Relaxed structures from a DFT study of Ag on Ga's site in InGaZnO4 (P2/m)

They can include metastable forms and reference structures, such as a clean host or a free molecule. Learned potentials proposed many of the starting structures, and made any amorphous part.

A periodic cell (AgGa23In24O96Zn24, charge +1, net moment 1 μB), relaxed in HSE06:
168
Lattice="-9.4983 3.2922 -8.6329 -2.0037 -9.8765 8.6329 -7.7547 6.5843 8.6329" pbc="T T T"
O -11.462 4.971 -5.418
O -8.6 3.3 -5.331
In -10.468 -0.031 -4.285
In -7.62 1.646 -4.326
In -10.471 3.324 -4.293
O -6.639 -0.003 -3.312
O -12.38 3.27 -3.34
O -9.535 -1.661 -3.177
O -9.544 1.648 -3.201
Zn -12.437 0.022 -1.332
Zn -6.69 0.006 -1.328
Ga -3.814 1.674 -1.268
Zn -12.434 3.288 -1.333
Zn -6.698 3.298 -1.34
Zn -12.45 6.584 -1.313
Ga -9.546 -1.642 -1.227
Ga -9.547 1.649 -1.247
Ga -9.553 4.941 -1.24
Ga -15.32 8.225 -1.24
O -10.46 0.005 -1.061
O -10.46 3.293 -1.063
O -10.465 -3.284 -1.037
O -4.694 0.002 -1.032
O -7.698 -1.642 -0.919
O -7.706 1.649 -0.937
O -13.464 1.657 -0.947
O -13.455 4.925 -0.944
O -9.534 -4.912 0.927
O -9.536 -1.631 0.923
O -3.946 -1.639 0.873
O -9.543 1.649 0.92
O -3.812 1.692 0.932
O -15.274 4.905 0.935
O -9.548 4.932 0.932
O -15.324 8.224 0.94
O -6.782 -3.292 1.036
O -12.549 -3.229 1.035
O -12.536 0.023 1.04
O -6.789 0.015 1.043
O -1.017 0.217 1.011
O -12.532 3.288 1.045
O -6.797 3.293 1.048
O -12.551 6.577 1.043
Ga -7.696 -4.937 1.238
Ga -7.693 -1.64 1.238
Ag -1.706 -1.649 1.183
Ga -13.454 1.655 1.249
Ga -7.708 1.655 1.246
Ga -13.438 4.926 1.25
Zn -10.529 -6.551 1.325
Zn -4.828 -3.366 1.337
Zn -10.565 -3.272 1.321
Ga -13.461 -1.599 1.252
Zn -10.56 0.009 1.327
Zn -4.835 0.084 1.338
Zn -10.56 3.287 1.327
Zn -16.274 6.54 1.334
O -7.695 -4.931 3.181
O -13.464 -1.631 3.195
O -7.693 -1.645 3.179
O -1.836 -1.647 3.151
O -13.46 1.649 3.193
O -7.705 1.649 3.194
O -13.435 4.932 3.202
O -7.704 4.932 3.197
O -13.461 8.227 3.18
O -10.614 -3.286 3.305
O -4.834 -3.285 3.307
O -10.609 0.004 3.312
O -4.838 0.002 3.309
O -16.355 3.287 3.324
O -10.601 3.288 3.317
O -4.858 3.298 3.32
O -16.347 6.57 3.313
O -10.605 6.58 3.314
In -6.759 -6.58 4.303
In -9.623 -4.927 4.304
In -3.878 -4.943 4.33
In -12.506 -3.271 4.333
In -6.753 -3.288 4.311
In -15.386 -1.641 4.326
In -9.63 -1.645 4.305
In -3.893 -1.643 4.327
In -12.511 0.002 4.315
In -6.755 0 4.309
In -15.379 1.643 4.327
In -9.631 1.64 4.324
In -3.878 1.657 4.333
In -12.5 3.285 4.311
In -6.756 3.289 4.321
In -15.368 4.927 4.326
In -9.617 4.935 4.294
In -12.503 6.587 4.304
O -8.657 -6.58 5.305
O -2.903 -6.586 5.327
O -14.41 -3.282 5.334
O -8.652 -3.288 5.308
O -2.882 -3.263 5.294
O -14.409 0 5.329
O -8.65 -0.009 5.311
O -14.389 3.291 5.332
O -8.66 3.293 5.337
O -5.826 -8.233 5.429
O -11.546 -4.922 5.443
O -5.804 -4.93 5.428
O -11.556 -1.639 5.441
O -5.804 -1.643 5.433
O -11.57 1.647 5.437
O -5.805 1.638 5.44
O -17.308 1.637 5.457
O -11.513 4.937 5.464
Zn -2.949 -6.546 7.313
Zn -8.698 -3.303 7.296
Zn -14.458 -0.009 7.313
Zn -8.699 -0.043 7.298
Zn -8.672 3.188 7.303
Zn -14.44 3.293 7.315
Zn -8.676 6.681 7.304
Ga -5.81 -4.923 7.378
Ga -11.56 -1.656 7.386
Ga -5.808 -1.647 7.388
Ga -11.565 1.618 7.373
Ga -5.797 1.626 7.388
Ga -17.302 1.658 7.399
Ga -11.552 4.939 7.362
O -6.726 -6.565 7.575
O -12.474 -3.297 7.59
O -6.724 -3.285 7.577
O -18.216 0.007 7.614
O -12.479 -0.015 7.592
O -6.724 -0.007 7.588
O -12.442 3.291 7.605
O -6.71 3.272 7.606
O -3.991 -8.179 7.665
O -9.718 -4.941 7.705
O -3.97 -4.901 7.68
O -15.485 -1.651 7.721
O -9.724 -1.672 7.703
O -15.459 1.649 7.708
O -9.736 1.587 7.668
O -9.649 4.934 7.795
O -5.797 -4.922 9.556
O -11.551 -1.663 9.568
O -5.792 -1.652 9.557
O -11.561 1.606 9.571
O -8.763 3.072 9.645
O -8.793 -3.313 9.687
O -8.796 -0.063 9.691
O -14.559 -0.007 9.677
Ga -3.998 -8.11 9.921
Ga -9.711 -4.946 9.876
Ga -15.473 -1.653 9.868
Ga -9.715 -1.691 9.891
Ga -9.744 1.525 9.927
Zn -6.837 -6.542 9.964
Zn -12.575 -3.302 9.955
Zn -6.82 -3.286 9.965
Zn -12.59 -0.038 9.961
Zn -6.816 -0.019 9.967
O -9.716 -1.666 11.842
O -12.609 -0.003 11.948
O -9.712 1.62 11.854
O -6.864 -3.291 11.954
In -8.761 -3.299 12.958
In -11.638 -1.648 12.959
In -8.755 -0.019 12.97
O -10.668 -3.305 13.973
O -7.823 -4.942 14.088

A periodic cell (AgGa23In24O96Zn24), relaxed in HSE06:
168
Lattice="-9.4983 3.2922 -8.6329 -2.0037 -9.8765 8.6329 -7.7547 6.5843 8.6329" pbc="T T T"
O -11.451 4.951 -5.442
O -8.597 3.289 -5.319
In -10.488 -0.019 -4.316
In -7.622 1.645 -4.318
In -10.489 3.311 -4.322
O -6.66 -0.002 -3.312
O -12.39 3.276 -3.343
O -9.549 -1.65 -3.186
O -9.571 1.647 -3.212
Zn -12.441 0.021 -1.339
Zn -6.718 0.022 -1.322
Ga -9.565 1.655 -1.256
Ga -3.823 1.679 -1.261
Zn -12.433 3.29 -1.343
Zn -6.704 3.299 -1.332
Zn -12.434 6.577 -1.328
Ga -9.553 -1.641 -1.237
Ga -9.553 4.936 -1.246
Ga -15.281 8.224 -1.243
O -10.466 0.008 -1.054
O -4.747 0.055 -1.086
O -10.466 3.297 -1.062
O -10.461 -3.289 -1.043
O -7.708 -1.641 -0.925
O -13.461 1.659 -0.941
O -7.732 1.664 -0.944
O -13.437 4.928 -0.947
O -4.056 -1.641 0.825
O -9.526 -4.919 0.922
O -9.547 -1.635 0.924
O -0.912 0.22 0.939
O -9.559 1.659 0.934
O -3.792 1.666 0.932
O -15.25 4.909 0.935
O -9.547 4.931 0.945
O -15.283 8.226 0.932
O -6.813 -3.298 1.039
O -12.543 -3.235 1.029
O -12.539 0.022 1.046
O -6.831 0.028 1.051
O -12.525 3.289 1.054
O -6.804 3.293 1.059
O -12.529 6.574 1.054
Ga -7.697 -4.944 1.243
Ag -1.935 -1.653 1.175
Ga -13.459 -1.61 1.241
Ga -7.703 -1.641 1.239
Zn -10.515 -6.57 1.332
Zn -10.564 -3.286 1.314
Zn -4.843 -3.336 1.329
Zn -10.562 0.008 1.329
Zn -4.854 0.052 1.325
Ga -13.451 1.658 1.254
Ga -7.727 1.663 1.268
Ga -13.423 4.929 1.269
Zn -16.255 6.556 1.335
Zn -10.561 3.295 1.364
O -7.702 -4.938 3.19
O -13.459 -1.638 3.187
O -7.699 -1.647 3.185
O -1.944 -1.649 3.151
O -13.456 1.656 3.196
O -7.719 1.663 3.217
O -13.429 4.936 3.217
O -7.715 4.934 3.227
O -13.451 8.22 3.192
O -10.608 -3.294 3.303
O -4.855 -3.296 3.313
O -10.6 0.005 3.314
O -4.858 0.005 3.309
O -16.359 3.295 3.309
O -4.866 3.293 3.313
O -16.35 6.582 3.317
O -10.6 6.573 3.349
O -10.601 3.299 3.353
In -6.755 -6.581 4.297
In -9.628 -4.936 4.313
In -3.878 -4.94 4.314
In -12.504 -3.284 4.316
In -6.758 -3.292 4.315
In -15.383 -1.645 4.308
In -9.631 -1.648 4.306
In -3.9 -1.645 4.31
In -12.508 -0.002 4.303
In -6.759 0.001 4.312
In -15.382 1.645 4.314
In -3.879 1.65 4.309
In -15.377 4.934 4.318
In -12.502 6.584 4.349
In -9.633 1.645 4.357
In -12.503 3.291 4.355
In -6.758 3.291 4.352
In -9.628 4.936 4.367
O -8.653 -6.583 5.313
O -2.897 -6.571 5.323
O -14.405 -3.291 5.314
O -8.656 -3.293 5.314
O -2.892 -3.272 5.297
O -14.406 -0.003 5.315
O -8.648 -0.017 5.319
O -14.415 3.292 5.323
O -5.82 -8.21 5.428
O -11.553 -4.933 5.436
O -5.807 -4.935 5.435
O -11.557 -1.648 5.435
O -5.808 -1.646 5.44
O -11.57 1.624 5.432
O -5.797 1.631 5.439
O -17.304 1.654 5.444
O -8.658 3.296 5.389
O -11.544 4.939 5.508
Zn -2.946 -6.546 7.311
Zn -8.701 -3.307 7.303
Zn -14.444 -0.011 7.3
Zn -8.695 -0.044 7.307
Zn -14.462 3.283 7.313
Ga -5.813 -4.924 7.38
Ga -11.557 -1.664 7.383
Ga -5.806 -1.645 7.391
Ga -11.57 1.613 7.377
Ga -5.779 1.632 7.388
Ga -17.296 1.65 7.392
Zn -8.661 3.208 7.383
Zn -8.669 6.66 7.383
O -12.491 3.238 7.545
Ga -11.654 4.94 7.451
O -6.735 -6.558 7.594
O -12.465 -3.303 7.584
O -6.726 -3.283 7.585
O -18.177 -0.005 7.564
O -12.474 -0.029 7.599
O -6.715 -0.001 7.595
O -6.666 3.281 7.568
O -3.997 -8.168 7.652
O -9.722 -4.941 7.704
O -3.973 -4.9 7.688
O -15.446 -1.657 7.714
O -9.723 -1.676 7.702
O -15.457 1.631 7.696
O -9.741 1.577 7.657
O -9.737 4.932 7.823
O -5.8 -4.926 9.563
O -11.549 -1.669 9.578
O -5.79 -1.651 9.561
O -11.54 1.63 9.566
O -8.657 3.066 9.574
O -8.799 -3.316 9.695
O -8.795 -0.064 9.688
O -14.542 -0.004 9.69
Ga -3.955 -8.159 9.881
Ga -9.715 -4.947 9.909
Ga -15.444 -1.655 9.88
Ga -9.715 -1.686 9.903
Ga -9.701 1.572 9.888
Zn -6.825 -6.569 9.956
Zn -12.563 -3.304 9.991
Zn -6.821 -3.287 9.965
Zn -12.562 -0.018 9.958
Zn -6.813 -0.004 9.953
O -9.705 1.636 11.83
O -9.719 -1.67 11.853
O -12.6 -0.005 11.947
O -6.87 -3.288 11.951
In -8.762 -3.297 12.988
In -11.635 -1.648 12.986
In -8.756 -0.008 12.954
O -10.665 -3.301 14.021
O -7.795 -4.942 14.076

A periodic cell (AgGa23In24O96Zn24, charge -1, net moment 1 μB), relaxed in HSE06:
168
Lattice="-9.4983 3.2922 -8.6329 -2.0037 -9.8765 8.6329 -7.7547 6.5843 8.6329" pbc="T T T"
O -11.452 4.951 -5.432
O -8.599 3.287 -5.307
In -10.498 -0.005 -4.292
In -7.626 1.644 -4.313
In -10.498 3.296 -4.295
O -6.667 -0.003 -3.314
O -12.407 3.308 -3.298
O -9.552 -1.648 -3.18
O -9.538 1.645 -3.168
Zn -12.442 0.015 -1.316
Zn -6.701 0.017 -1.321
Ga -3.823 1.68 -1.278
Zn -12.436 3.299 -1.317
Zn -6.703 3.296 -1.332
Zn -12.436 6.581 -1.331
Ga -15.285 8.226 -1.252
Ga -9.547 -1.647 -1.235
Ga -9.553 1.653 -1.234
Ga -9.552 4.935 -1.241
O -4.741 0.068 -1.128
O -10.461 -3.292 -1.041
O -10.46 0.002 -1.031
O -10.462 3.296 -1.046
O -7.702 -1.645 -0.927
O -13.466 1.659 -0.926
O -7.716 1.66 -0.919
O -13.446 4.94 -0.936
O -4.118 -1.648 0.77
O -9.519 -4.927 0.918
O -9.536 -1.648 0.927
O -0.878 0.28 0.9
O -9.554 1.659 0.937
O -3.785 1.664 0.936
O -15.256 4.914 0.927
O -9.544 4.936 0.941
O -15.288 8.226 0.931
O -6.806 -3.31 1.036
O -12.543 -3.229 1.033
O -12.54 0.022 1.045
O -12.525 3.294 1.046
O -6.824 0.022 1.056
O -6.802 3.297 1.064
O -12.528 6.58 1.052
Ga -7.693 -4.946 1.239
Ag -1.922 -1.653 1.202
Ga -13.465 -1.612 1.233
Ga -7.687 -1.65 1.232
Ga -13.457 1.661 1.244
Zn -10.528 -6.572 1.34
Zn -10.564 -3.299 1.307
Zn -4.825 -3.33 1.33
Zn -10.555 -0.001 1.319
Zn -4.833 0.033 1.326
Ga -7.717 1.657 1.264
Ga -13.431 4.935 1.259
Zn -16.275 6.56 1.338
Zn -10.558 3.298 1.368
O -7.701 -4.94 3.188
O -7.691 -1.657 3.18
O -13.462 -1.64 3.181
O -13.464 1.657 3.182
O -7.713 1.655 3.21
O -13.444 4.937 3.201
O -7.719 4.935 3.23
O -13.458 8.22 3.186
O -10.607 -3.301 3.3
O -4.847 -3.296 3.318
O -1.937 -1.648 3.3
O -10.596 -0.004 3.302
O -4.847 -0.002 3.314
O -16.367 3.301 3.298
O -10.599 3.298 3.349
O -4.867 3.289 3.312
O -16.359 6.586 3.322
O -10.599 6.57 3.349
In -6.756 -6.582 4.285
In -9.629 -4.942 4.314
In -3.877 -4.94 4.314
In -12.506 -3.291 4.313
In -6.749 -3.294 4.312
In -9.627 -1.655 4.295
In -15.386 -1.644 4.298
In -3.872 -1.646 4.33
In -12.51 -0.005 4.284
In -6.749 -0.005 4.303
In -15.388 1.649 4.304
In -3.878 1.649 4.313
In -12.509 3.292 4.348
In -15.384 4.938 4.309
In -12.508 6.582 4.345
In -9.63 1.64 4.354
In -6.76 3.288 4.354
In -9.636 4.934 4.403
O -8.648 -6.584 5.315
O -2.895 -6.571 5.32
O -14.406 -3.281 5.314
O -8.652 -3.298 5.309
O -2.909 -3.305 5.34
O -14.408 0 5.302
O -8.641 -0.031 5.304
O -14.428 3.293 5.309
O -5.828 -8.2 5.408
O -11.554 -4.935 5.442
O -5.811 -4.939 5.436
O -11.558 -1.652 5.424
O -5.803 -1.65 5.443
O -11.579 1.608 5.401
O -5.798 1.626 5.437
O -17.303 1.663 5.436
O -8.653 3.277 5.373
O -11.581 4.937 5.473
Zn -2.947 -6.552 7.308
Zn -8.704 -3.311 7.298
Zn -14.447 -0.01 7.287
Zn -8.7 -0.044 7.296
Zn -14.45 3.279 7.306
Ga -5.817 -4.926 7.377
Ga -11.559 -1.666 7.372
Ga -5.81 -1.642 7.389
Ga -17.299 1.643 7.388
Ga -11.573 1.606 7.352
Ga -5.789 1.642 7.388
Zn -8.692 3.232 7.402
Zn -8.695 6.634 7.405
O -18.172 -0.008 7.533
O -12.49 3.22 7.493
O -6.665 3.29 7.538
Ga -11.632 4.936 7.452
O -4.009 -8.155 7.616
O -6.738 -6.557 7.597
O -12.467 -3.304 7.579
O -6.728 -3.284 7.586
O -12.48 -0.036 7.587
O -6.719 0.001 7.591
O -9.755 1.56 7.603
O -9.721 -4.945 7.698
O -3.981 -4.908 7.702
O -15.448 -1.652 7.71
O -9.726 -1.683 7.688
O -15.457 1.63 7.684
O -9.746 4.932 7.68
O -8.628 3 9.527
O -5.808 -4.924 9.57
O -11.552 -1.671 9.57
O -5.8 -1.647 9.559
O -11.535 1.626 9.56
O -8.805 -3.318 9.69
O -8.804 -0.075 9.676
O -14.54 -0.006 9.689
Ga -3.947 -8.162 9.886
Ga -9.716 -4.949 9.923
Ga -15.451 -1.653 9.875
Ga -9.72 -1.689 9.902
Zn -6.826 0.007 9.941
Ga -9.696 1.57 9.891
Zn -6.821 -6.579 9.955
Zn -12.564 -3.303 9.999
Zn -6.828 -3.285 9.961
Zn -12.558 -0.014 9.951
O -9.72 -1.666 11.847
O -9.706 1.638 11.834
O -6.876 -3.284 11.945
O -12.597 -0.003 11.94
In -8.759 -0.002 12.949
In -8.768 -3.295 12.993
In -11.636 -1.649 12.989
O -10.66 -3.288 14.01
O -7.788 -4.941 14.062

A periodic cell (AgGa23In24O96Zn24, charge +1, net moment 1 μB), relaxed in DD-r2SCAN (24.7% exact exchange):
168
Lattice="-9.4467 3.2725 -8.5453 -1.9887 -9.8174 8.5453 -7.7065 6.545 8.5453" pbc="T T T"
O -11.4 4.941 -5.362
O -8.551 3.279 -5.277
In -7.577 1.635 -4.278
In -10.408 -0.032 -4.238
In -10.411 3.304 -4.245
O -6.597 -0.005 -3.274
O -12.308 3.252 -3.296
O -9.488 1.637 -3.161
O -9.479 -1.653 -3.141
Zn -12.361 0.02 -1.305
Zn -6.642 0.001 -1.305
Zn -12.359 3.268 -1.307
Zn -6.657 3.276 -1.316
Zn -12.377 6.548 -1.29
Ga -9.489 -1.635 -1.209
Ga -9.49 1.636 -1.227
Ga -3.794 1.66 -1.247
Ga -9.5 4.912 -1.221
Ga -15.236 8.177 -1.222
O -10.403 -3.266 -1.021
O -10.396 0.002 -1.044
O -4.656 -0.011 -1.016
O -10.397 3.272 -1.045
O -7.652 -1.634 -0.909
O -13.387 1.646 -0.935
O -7.659 1.635 -0.926
O -13.378 4.898 -0.935
O -9.476 -4.883 0.919
O -9.477 -1.624 0.918
O -3.963 -1.63 0.885
O -9.485 1.637 0.91
O -3.79 1.682 0.922
O -15.184 4.876 0.923
O -9.49 4.904 0.925
O -15.237 8.175 0.932
O -6.743 -3.275 1.024
O -12.475 -3.21 1.022
O -12.461 0.022 1.024
O -6.75 0.013 1.03
O -1.009 0.222 1.003
O -12.459 3.269 1.029
O -6.757 3.271 1.033
O -12.48 6.541 1.028
Ga -7.65 -4.908 1.223
Ga -13.38 -1.589 1.232
Ga -7.645 -1.632 1.223
Ag -1.65 -1.639 1.171
Ga -13.373 1.645 1.227
Ga -7.661 1.644 1.228
Ga -13.358 4.897 1.227
Zn -10.47 -6.51 1.306
Zn -4.811 -3.364 1.331
Zn -10.506 -3.254 1.3
Zn -10.499 0.006 1.305
Zn -4.818 0.099 1.332
Zn -10.499 3.266 1.299
Zn -16.183 6.499 1.313
O -7.647 -4.901 3.149
O -7.644 -1.636 3.147
O -1.817 -1.638 3.126
O -13.382 8.179 3.145
O -13.384 -1.622 3.159
O -13.381 1.638 3.154
O -7.657 1.637 3.159
O -13.357 4.903 3.161
O -7.653 4.902 3.157
O -10.551 -3.268 3.269
O -4.803 -3.267 3.281
O -10.546 0.003 3.275
O -4.806 0.002 3.283
O -16.258 3.268 3.286
O -10.537 3.265 3.272
O -4.827 3.276 3.284
O -16.25 6.531 3.278
O -10.541 6.544 3.271
In -9.556 4.905 4.237
In -6.718 -6.542 4.262
In -9.565 -4.898 4.263
In -3.853 -4.915 4.297
In -12.432 -3.251 4.29
In -6.711 -3.269 4.274
In -15.296 -1.631 4.281
In -9.572 -1.636 4.263
In -3.864 -1.634 4.291
In -12.437 0.002 4.272
In -6.714 -0.001 4.272
In -15.288 1.634 4.283
In -9.574 1.629 4.279
In -3.853 1.647 4.299
In -12.425 3.265 4.258
In -6.714 3.269 4.277
In -15.275 4.898 4.283
In -12.429 6.548 4.252
O -2.883 -6.551 5.28
O -8.604 -6.541 5.258
O -14.323 -3.259 5.286
O -8.6 -3.269 5.261
O -2.861 -3.245 5.251
O -14.323 0 5.278
O -8.599 -0.008 5.262
O -14.299 3.271 5.28
O -8.609 3.274 5.282
O -5.791 -8.187 5.377
O -11.477 -4.891 5.393
O -5.77 -4.904 5.381
O -11.487 -1.628 5.389
O -5.768 -1.634 5.386
O -17.205 1.627 5.403
O -11.503 1.639 5.383
O -5.771 1.63 5.392
O -11.441 4.907 5.394
Zn -8.643 -3.283 7.233
Zn -14.371 -0.008 7.246
Zn -8.644 -0.042 7.235
Zn -8.62 3.168 7.233
Zn -14.345 3.274 7.248
Zn -8.622 6.642 7.233
Zn -2.925 -6.508 7.251
Ga -5.775 -4.896 7.313
Ga -11.493 -1.643 7.318
Ga -5.774 -1.637 7.323
Ga -17.199 1.647 7.329
Ga -11.498 1.611 7.304
Ga -5.763 1.618 7.323
Ga -11.467 4.909 7.269
O -6.684 -6.529 7.504
O -12.398 -3.276 7.519
O -6.682 -3.267 7.506
O -18.108 0.008 7.537
O -12.406 -0.013 7.516
O -6.682 -0.006 7.516
O -12.357 3.282 7.533
O -6.671 3.254 7.532
O -3.967 -8.13 7.589
O -9.659 -4.913 7.627
O -3.945 -4.873 7.603
O -9.666 -1.663 7.624
O -15.396 -1.638 7.642
O -15.366 1.641 7.628
O -9.681 1.577 7.591
O -9.587 4.904 7.708
O -5.758 -4.893 9.46
O -11.479 -1.65 9.47
O -5.754 -1.642 9.461
O -11.493 1.594 9.472
O -8.708 3.046 9.549
O -8.737 -3.293 9.583
O -8.742 -0.062 9.588
O -14.473 -0.007 9.576
Ga -3.973 -8.06 9.816
Ga -9.648 -4.917 9.767
Zn -12.501 -3.28 9.841
Ga -9.653 -1.68 9.783
Ga -15.381 -1.642 9.762
Ga -9.687 1.514 9.821
Zn -6.796 -6.501 9.856
Zn -6.778 -3.266 9.855
Zn -12.517 -0.041 9.854
Zn -6.776 -0.017 9.857
O -9.654 -1.655 11.717
O -9.653 1.609 11.733
O -6.818 -3.271 11.828
O -12.531 -0.001 11.826
In -8.704 -3.279 12.825
In -11.566 -1.638 12.827
In -8.698 -0.02 12.838
O -10.602 -3.287 13.829
O -7.773 -4.912 13.946

A periodic cell (AgGa23In24O96Zn24), relaxed in DD-r2SCAN (24.7% exact exchange):
168
Lattice="-9.4467 3.2725 -8.5453 -1.9887 -9.8174 8.5453 -7.7065 6.545 8.5453" pbc="T T T"
O -11.386 4.922 -5.393
O -8.548 3.269 -5.27
In -10.427 -0.02 -4.274
In -7.578 1.635 -4.276
In -10.429 3.292 -4.28
O -6.621 -0.003 -3.279
O -12.319 3.257 -3.306
O -9.494 -1.641 -3.155
O -9.516 1.637 -3.178
Zn -12.366 0.02 -1.32
Zn -6.676 0.02 -1.304
Zn -12.359 3.27 -1.323
Zn -6.662 3.278 -1.313
Zn -12.36 6.539 -1.311
Ga -9.498 -1.633 -1.224
Ga -9.51 1.643 -1.24
Ga -3.8 1.668 -1.247
Ga -9.499 4.907 -1.23
Ga -15.194 8.176 -1.231
O -4.716 0.053 -1.078
O -10.404 3.277 -1.05
O -10.399 -3.27 -1.034
O -10.403 0.005 -1.043
O -7.664 -1.633 -0.922
O -13.385 1.648 -0.936
O -7.687 1.653 -0.939
O -13.361 4.899 -0.942
O -4.028 -1.631 0.818
O -9.468 -4.891 0.909
O -9.488 -1.628 0.912
O -0.905 0.219 0.928
O -9.5 1.648 0.919
O -3.766 1.656 0.917
O -15.16 4.882 0.92
O -9.489 4.902 0.93
O -15.191 8.177 0.918
O -6.771 -3.279 1.021
O -12.468 -3.217 1.01
O -12.465 0.021 1.026
O -6.788 0.026 1.031
O -12.452 3.27 1.031
O -6.763 3.272 1.038
O -12.456 6.536 1.034
Ga -7.649 -4.914 1.22
Ga -13.378 -1.601 1.217
Ga -7.654 -1.633 1.217
Ag -1.92 -1.644 1.158
Ga -13.37 1.648 1.228
Ga -7.678 1.652 1.242
Ga -13.342 4.9 1.242
Zn -10.453 -6.532 1.308
Zn -10.503 -3.269 1.289
Zn -4.815 -3.319 1.305
Zn -10.5 0.006 1.302
Zn -4.825 0.053 1.301
Zn -10.5 3.274 1.333
Zn -16.16 6.519 1.31
O -7.655 -4.908 3.15
O -13.377 -1.629 3.146
O -7.651 -1.638 3.146
O -1.929 -1.639 3.119
O -13.375 1.647 3.154
O -7.671 1.652 3.175
O -13.349 4.906 3.174
O -7.666 4.904 3.183
O -13.371 8.171 3.152
O -10.544 -3.275 3.262
O -4.824 -3.277 3.273
O -10.536 0.004 3.271
O -4.827 0.005 3.269
O -16.261 3.276 3.266
O -10.537 3.278 3.307
O -4.835 3.272 3.271
O -16.253 6.544 3.276
O -10.536 6.535 3.304
In -6.713 -6.542 4.249
In -9.569 -4.907 4.266
In -3.853 -4.91 4.268
In -12.429 -3.264 4.268
In -6.716 -3.273 4.268
In -15.291 -1.635 4.258
In -9.572 -1.639 4.258
In -3.874 -1.635 4.264
In -12.433 -0.002 4.253
In -6.717 0.001 4.264
In -15.29 1.636 4.264
In -9.574 1.635 4.307
In -3.853 1.64 4.263
In -12.427 3.271 4.304
In -6.715 3.271 4.301
In -15.284 4.904 4.268
In -9.569 4.907 4.311
In -12.427 6.545 4.298
O -2.872 -3.253 5.245
O -8.599 -6.544 5.26
O -2.876 -6.533 5.268
O -14.318 -3.27 5.26
O -8.603 -3.273 5.26
O -14.319 -0.002 5.258
O -8.595 -0.017 5.264
O -14.328 3.272 5.266
O -8.605 3.277 5.328
O -5.783 -8.161 5.371
O -11.483 -4.903 5.381
O -5.771 -4.906 5.38
O -11.487 -1.637 5.379
O -5.773 -1.636 5.384
O -17.201 1.643 5.385
O -11.5 1.614 5.374
O -5.762 1.622 5.383
O -11.473 4.91 5.446
Zn -2.922 -6.508 7.241
Zn -8.645 -3.287 7.234
Zn -14.355 -0.01 7.228
Zn -8.639 -0.043 7.237
Zn -14.372 3.263 7.241
Ga -5.777 -4.895 7.308
Ga -11.488 -1.653 7.31
Ga -5.77 -1.635 7.318
Ga -17.194 1.64 7.317
Ga -11.5 1.604 7.303
Ga -5.744 1.623 7.315
Zn -8.606 3.19 7.305
Zn -8.613 6.618 7.305
Ga -11.583 4.91 7.371
O -6.691 -6.52 7.517
O -12.389 -3.282 7.508
O -6.682 -3.264 7.508
O -18.068 -0.005 7.484
O -12.398 -0.027 7.52
O -6.672 0 7.517
O -12.413 3.22 7.465
O -6.624 3.263 7.489
O -3.97 -8.121 7.569
O -9.663 -4.912 7.622
O -3.947 -4.872 7.605
O -9.664 -1.666 7.619
O -15.354 -1.645 7.629
O -15.365 1.621 7.612
O -9.681 1.569 7.573
O -9.678 4.903 7.731
O -5.759 -4.897 9.462
O -11.476 -1.657 9.474
O -5.751 -1.64 9.46
O -11.468 1.621 9.464
O -8.602 3.048 9.475
O -8.743 -3.296 9.586
O -8.74 -0.063 9.58
O -14.453 -0.004 9.584
Ga -3.926 -8.11 9.771
Zn -6.782 -6.53 9.842
Ga -9.651 -4.918 9.794
Zn -6.779 -3.267 9.849
Ga -9.652 -1.675 9.789
Ga -15.348 -1.644 9.768
Zn -12.487 -0.017 9.844
Zn -6.772 -0.002 9.838
Ga -9.64 1.563 9.777
Zn -12.488 -3.283 9.874
O -9.656 -1.66 11.723
O -9.644 1.626 11.703
O -6.824 -3.269 11.82
O -12.52 -0.004 11.817
In -8.705 -3.278 12.849
In -11.561 -1.638 12.849
In -8.699 -0.008 12.816
O -7.743 -4.913 13.929
O -10.597 -3.283 13.873
